Relaxed structures from a DFT study of CH3CH(CH3)CHC(CH3)CH3 adsorbed on Ru(0001)

They can include metastable forms and reference structures, such as a clean host or a free molecule. Learned potentials proposed many of the starting structures, and made any amorphous part.

A slab (C7H14Ru64), relaxed in rev-vdW-DF2 with the first 32 atoms held:
85
Lattice="10.8425 0 0 -5.4212 9.3898 0 0 0 25" pbc="T T F"
Ru 0 1.565 6
Ru 2.711 1.565 6
Ru 5.421 1.565 6
Ru 8.132 1.565 6
Ru -1.355 3.912 6
Ru 1.355 3.912 6
Ru 4.066 3.912 6
Ru 6.777 3.912 6
Ru -2.711 6.26 6
Ru 0 6.26 6
Ru 2.711 6.26 6
Ru 5.421 6.26 6
Ru -4.066 8.607 6
Ru -1.355 8.607 6
Ru 1.355 8.607 6
Ru 4.066 8.607 6
Ru 1.355 0.783 8.138
Ru 4.066 0.783 8.138
Ru 6.777 0.783 8.138
Ru 9.487 0.783 8.138
Ru 0 3.13 8.138
Ru 2.711 3.13 8.138
Ru 5.421 3.13 8.138
Ru 8.132 3.13 8.138
Ru -1.355 5.477 8.138
Ru 1.355 5.477 8.138
Ru 4.066 5.477 8.138
Ru 6.777 5.477 8.138
Ru -2.711 7.825 8.138
Ru 0 7.825 8.138
Ru 2.711 7.825 8.138
Ru 5.421 7.825 8.138
Ru 6.788 3.913 10.25
Ru 0.005 1.561 10.261
Ru 2.716 1.565 10.264
Ru 5.427 1.554 10.272
Ru 8.142 1.559 10.268
Ru -1.361 3.912 10.269
Ru 1.364 3.909 10.267
Ru 4.067 3.913 10.264
Ru 5.443 6.245 10.282
Ru -2.713 6.252 10.259
Ru 0.006 6.252 10.274
Ru 2.715 6.254 10.281
Ru -4.057 8.602 10.264
Ru -1.354 8.605 10.278
Ru 1.366 8.602 10.274
Ru 4.07 8.61 10.275
Ru 1.368 0.807 12.322
Ru 4.056 0.763 12.325
Ru 6.787 0.753 12.324
Ru 9.476 0.81 12.328
Ru 0.001 3.126 12.331
Ru 2.679 3.12 12.323
Ru 5.424 3.105 12.326
Ru 8.163 3.127 12.323
Ru -1.346 5.472 12.328
Ru 1.343 5.471 12.334
Ru 4.053 5.477 12.346
Ru -2.682 7.836 12.314
Ru 0.007 7.828 12.332
Ru 2.691 7.831 12.328
Ru 5.415 7.86 12.339
Ru 6.75 5.505 12.509
H 5.182 2.812 14.199
C 5.648 4.994 14.34
H 4.589 5.418 14.325
H 5.058 7.67 14.336
C 6.586 6.061 14.641
H 7.669 3.002 14.853
H -4.139 8.232 14.901
C 5.557 3.599 14.959
C 5.973 7.412 14.953
H -2.409 4.978 15.153
H -2.328 6.741 15.3
C -2.981 5.866 15.442
H 3.455 3.886 15.504
C 6.816 2.978 15.554
H 6.621 1.918 15.781
C 4.402 3.579 15.975
H 5.543 7.412 15.976
H 4.268 2.569 16.388
H 7.112 3.482 16.485
H -3.212 5.799 16.524
H 4.622 4.271 16.804

A slab (C7H14Ru64), relaxed in rev-vdW-DF2 with the first 32 atoms held:
85
Lattice="10.8425 0 0 -5.4212 9.3898 0 0 0 25" pbc="T T F"
Ru 0 1.565 6
Ru 2.711 1.565 6
Ru 5.421 1.565 6
Ru 8.132 1.565 6
Ru -1.355 3.912 6
Ru 1.355 3.912 6
Ru 4.066 3.912 6
Ru 6.777 3.912 6
Ru -2.711 6.26 6
Ru 0 6.26 6
Ru 2.711 6.26 6
Ru 5.421 6.26 6
Ru -4.066 8.607 6
Ru -1.355 8.607 6
Ru 1.355 8.607 6
Ru 4.066 8.607 6
Ru 1.355 0.783 8.138
Ru 4.066 0.783 8.138
Ru 6.777 0.783 8.138
Ru 9.487 0.783 8.138
Ru 0 3.13 8.138
Ru 2.711 3.13 8.138
Ru 5.421 3.13 8.138
Ru 8.132 3.13 8.138
Ru -1.355 5.477 8.138
Ru 1.355 5.477 8.138
Ru 4.066 5.477 8.138
Ru 6.777 5.477 8.138
Ru -2.711 7.825 8.138
Ru 0 7.825 8.138
Ru 2.711 7.825 8.138
Ru 5.421 7.825 8.138
Ru 0.012 1.565 10.278
Ru 2.715 1.56 10.263
Ru 5.432 1.565 10.275
Ru 8.133 1.559 10.273
Ru -1.346 3.901 10.273
Ru 1.364 3.912 10.265
Ru 4.076 3.909 10.261
Ru 6.783 3.908 10.268
Ru -2.711 6.259 10.253
Ru 0.012 6.26 10.262
Ru 2.715 6.257 10.267
Ru 5.441 6.26 10.269
Ru -4.049 8.598 10.259
Ru -1.362 8.595 10.28
Ru 1.365 8.603 10.282
Ru 4.074 8.598 10.275
Ru 1.332 0.789 12.313
Ru 4.083 0.819 12.341
Ru 6.803 0.79 12.33
Ru 9.49 0.785 12.331
Ru 0.017 3.113 12.326
Ru 8.128 3.1 12.325
Ru 2.706 3.153 12.321
Ru 5.439 3.157 12.327
Ru -1.353 5.453 12.324
Ru 1.392 5.469 12.322
Ru 4.069 5.473 12.331
Ru 6.753 5.469 12.327
Ru 0.022 7.824 12.344
Ru 2.73 7.818 12.334
Ru 5.418 7.822 12.33
Ru -2.673 7.858 12.504
H -1.114 5.157 14.196
H 4.431 0.623 14.343
C -1.58 7.339 14.34
H -0.522 7.763 14.328
C -2.519 8.405 14.639
H 7.239 5.348 14.844
H 2.787 1.186 14.906
C 3.516 0.365 14.958
C -1.49 5.943 14.956
H 6.473 7.323 15.144
H -4.448 9.085 15.298
C -3.796 8.209 15.438
C -2.751 5.321 15.547
H 0.61 6.23 15.505
H 8.284 4.261 15.771
H 3.942 0.361 15.983
C -0.337 5.919 15.974
H -0.202 4.907 16.382
H -3.05 5.823 16.478
H -3.567 8.138 16.52
H -0.559 6.606 16.806

A slab (C7H14Ru64), relaxed in rev-vdW-DF2 with the first 32 atoms held:
85
Lattice="10.8425 0 0 -5.4212 9.3898 0 0 0 25" pbc="T T F"
Ru 0 1.565 6
Ru 2.711 1.565 6
Ru 5.421 1.565 6
Ru 8.132 1.565 6
Ru -1.355 3.912 6
Ru 1.355 3.912 6
Ru 4.066 3.912 6
Ru 6.777 3.912 6
Ru -2.711 6.26 6
Ru 0 6.26 6
Ru 2.711 6.26 6
Ru 5.421 6.26 6
Ru -4.066 8.607 6
Ru -1.355 8.607 6
Ru 1.355 8.607 6
Ru 4.066 8.607 6
Ru 1.355 0.783 8.138
Ru 4.066 0.783 8.138
Ru 6.777 0.783 8.138
Ru 9.487 0.783 8.138
Ru 0 3.13 8.138
Ru 2.711 3.13 8.138
Ru 5.421 3.13 8.138
Ru 8.132 3.13 8.138
Ru -1.355 5.477 8.138
Ru 1.355 5.477 8.138
Ru 4.066 5.477 8.138
Ru 6.777 5.477 8.138
Ru -2.711 7.825 8.138
Ru 0 7.825 8.138
Ru 2.711 7.825 8.138
Ru 5.421 7.825 8.138
Ru 1.363 3.911 10.248
Ru 0.009 1.573 10.267
Ru 2.718 1.565 10.275
Ru 5.428 1.56 10.268
Ru 8.131 1.563 10.255
Ru -1.344 3.901 10.261
Ru 4.071 3.904 10.276
Ru 6.775 3.907 10.251
Ru -2.707 6.259 10.267
Ru 0.009 6.254 10.28
Ru 2.712 6.258 10.271
Ru 5.428 6.264 10.279
Ru -4.059 8.597 10.273
Ru -1.351 8.6 10.263
Ru 1.362 8.603 10.275
Ru 4.071 8.594 10.277
Ru 1.392 0.762 12.343
Ru 4.081 0.774 12.33
Ru 6.757 0.762 12.328
Ru 9.512 0.789 12.344
Ru 2.718 3.135 12.33
Ru 5.399 3.128 12.329
Ru -1.343 5.489 12.339
Ru 1.367 5.479 12.326
Ru 4.068 5.474 12.33
Ru 6.754 5.492 12.321
Ru -2.702 7.821 12.329
Ru 0.002 7.836 12.338
Ru 2.701 7.798 12.335
Ru 5.425 7.798 12.333
Ru -0.027 3.072 12.384
Ru 8.134 3.144 12.351
H 9.552 1.225 14.199
C -0.925 2.34 14.253
H 1.549 0.91 14.532
C 8.626 3.111 14.452
H -1.299 5.139 14.459
H 7.398 1.34 14.879
H 1.819 3.371 14.855
C -2.054 4.514 15.013
H 7.83 5.058 15.022
H 0.204 0.03 15.341
C 7.575 2.36 15.267
H 6.61 2.891 15.271
C 0.849 0.918 15.411
C 0.066 2.224 15.453
C 1.04 3.392 15.639
H 0.558 4.376 15.588
H -1.67 4.501 16.054
H 1.508 0.812 16.287
H 7.905 2.256 16.323
H -0.584 2.184 16.353
H 1.546 3.305 16.614

A slab (C7H14Ru64), relaxed in rev-vdW-DF2 with the first 32 atoms held:
85
Lattice="10.8425 0 0 -5.4212 9.3898 0 0 0 25" pbc="T T F"
Ru 0 1.565 6
Ru 2.711 1.565 6
Ru 5.421 1.565 6
Ru 8.132 1.565 6
Ru -1.355 3.912 6
Ru 1.355 3.912 6
Ru 4.066 3.912 6
Ru 6.777 3.912 6
Ru -2.711 6.26 6
Ru 0 6.26 6
Ru 2.711 6.26 6
Ru 5.421 6.26 6
Ru -4.066 8.607 6
Ru -1.355 8.607 6
Ru 1.355 8.607 6
Ru 4.066 8.607 6
Ru 1.355 0.783 8.138
Ru 4.066 0.783 8.138
Ru 6.777 0.783 8.138
Ru 9.487 0.783 8.138
Ru 0 3.13 8.138
Ru 2.711 3.13 8.138
Ru 5.421 3.13 8.138
Ru 8.132 3.13 8.138
Ru -1.355 5.477 8.138
Ru 1.355 5.477 8.138
Ru 4.066 5.477 8.138
Ru 6.777 5.477 8.138
Ru -2.711 7.825 8.138
Ru 0 7.825 8.138
Ru 2.711 7.825 8.138
Ru 5.421 7.825 8.138
Ru -0.004 1.555 10.281
Ru 2.723 1.56 10.274
Ru 5.425 1.559 10.277
Ru 8.147 1.556 10.258
Ru -1.343 3.898 10.268
Ru 1.36 3.91 10.268
Ru 4.077 3.905 10.269
Ru 6.781 3.914 10.275
Ru -2.704 6.256 10.262
Ru 0.006 6.255 10.267
Ru 2.717 6.257 10.271
Ru 5.431 6.258 10.28
Ru -4.062 8.599 10.26
Ru -1.349 8.602 10.254
Ru 1.368 8.601 10.263
Ru 4.071 8.624 10.282
Ru 1.371 0.779 12.326
Ru 4.08 0.78 12.316
Ru 6.754 0.763 12.333
Ru 2.722 3.137 12.326
Ru 5.397 3.136 12.324
Ru 8.13 3.146 12.34
Ru 0.032 3.155 12.325
Ru -1.343 5.491 12.321
Ru 1.355 5.474 12.33
Ru 4.073 5.47 12.331
Ru 6.777 5.494 12.329
Ru -2.696 7.8 12.321
Ru -0.019 7.806 12.317
Ru 2.71 7.781 12.322
Ru 5.418 7.795 12.328
Ru 9.524 0.782 12.56
H 2.039 0.546 14.342
H 7.729 3.139 14.32
H 6.538 0.677 14.379
C 8.711 1.164 14.6
C 9.986 0.532 14.75
H 2.193 8.668 14.811
C 7.475 0.363 14.935
C 8.539 2.628 14.935
H -1.382 3.219 14.884
H 4.514 8.841 14.955
H 0.425 2.228 15.171
C 1.602 0.455 15.369
C 0.28 1.189 15.521
H -3.921 8.766 15.573
H 8.106 2.754 15.949
H 7.175 0.551 15.987
H 2.375 0.874 16.032
C -0.105 1.219 17.014
H 9.803 1.77 17.189
H 10.604 0.194 17.395
H 0.689 1.7 17.606

A slab (C7H14Ru64), relaxed in rev-vdW-DF2 with the first 32 atoms held:
85
Lattice="10.8425 0 0 -5.4212 9.3898 0 0 0 25" pbc="T T F"
Ru 0 1.565 6
Ru 2.711 1.565 6
Ru 5.421 1.565 6
Ru 8.132 1.565 6
Ru -1.355 3.912 6
Ru 1.355 3.912 6
Ru 4.066 3.912 6
Ru 6.777 3.912 6
Ru -2.711 6.26 6
Ru 0 6.26 6
Ru 2.711 6.26 6
Ru 5.421 6.26 6
Ru -4.066 8.607 6
Ru -1.355 8.607 6
Ru 1.355 8.607 6
Ru 4.066 8.607 6
Ru 1.355 0.783 8.138
Ru 4.066 0.783 8.138
Ru 6.777 0.783 8.138
Ru 9.487 0.783 8.138
Ru 0 3.13 8.138
Ru 2.711 3.13 8.138
Ru 5.421 3.13 8.138
Ru 8.132 3.13 8.138
Ru -1.355 5.477 8.138
Ru 1.355 5.477 8.138
Ru 4.066 5.477 8.138
Ru 6.777 5.477 8.138
Ru -2.711 7.825 8.138
Ru 0 7.825 8.138
Ru 2.711 7.825 8.138
Ru 5.421 7.825 8.138
Ru 0.006 6.253 10.249
Ru 0.002 1.556 10.278
Ru 2.716 1.568 10.253
Ru 5.421 1.568 10.253
Ru 8.15 1.57 10.275
Ru -1.353 3.912 10.271
Ru 1.365 3.911 10.275
Ru 4.074 3.908 10.268
Ru 6.783 3.909 10.276
Ru -2.702 6.256 10.28
Ru 2.713 6.255 10.272
Ru 5.431 6.259 10.266
Ru -4.061 8.605 10.268
Ru -1.34 8.603 10.263
Ru 1.355 8.596 10.261
Ru 4.074 8.606 10.275
Ru 1.334 0.793 12.323
Ru 6.784 0.758 12.338
Ru 9.508 0.785 12.336
Ru 0.003 3.129 12.331
Ru 2.7 3.15 12.329
Ru 5.428 3.158 12.329
Ru 8.151 3.152 12.335
Ru -1.349 5.468 12.327
Ru 1.361 5.474 12.327
Ru 4.074 5.477 12.333
Ru 6.771 5.471 12.338
Ru -2.714 7.807 12.341
Ru 2.747 7.8 12.333
Ru 5.42 7.822 12.334
Ru 4.058 0.773 12.357
Ru 0.037 7.883 12.381
H 6.455 0.567 14.175
C 0.256 9.071 14.233
C 4.364 0.388 14.476
H -2.295 7.94 14.519
H 1.948 7.905 14.795
H 5.257 2.36 14.86
H -0.012 6.31 14.875
H 2.271 0.072 14.986
C -2.186 8.929 15.037
H 3.496 2.279 15.139
C 4.439 1.714 15.231
C 1.002 8.206 15.301
C 0.306 6.917 15.74
H -2.018 8.666 16.101
H 7.35 0.573 16.235
H 4.621 1.547 16.311
H 1.002 6.31 16.34
H -0.58 7.115 16.36
C 1.399 9.042 16.526
H 0.517 9.323 17.121
H 2.067 8.458 17.177
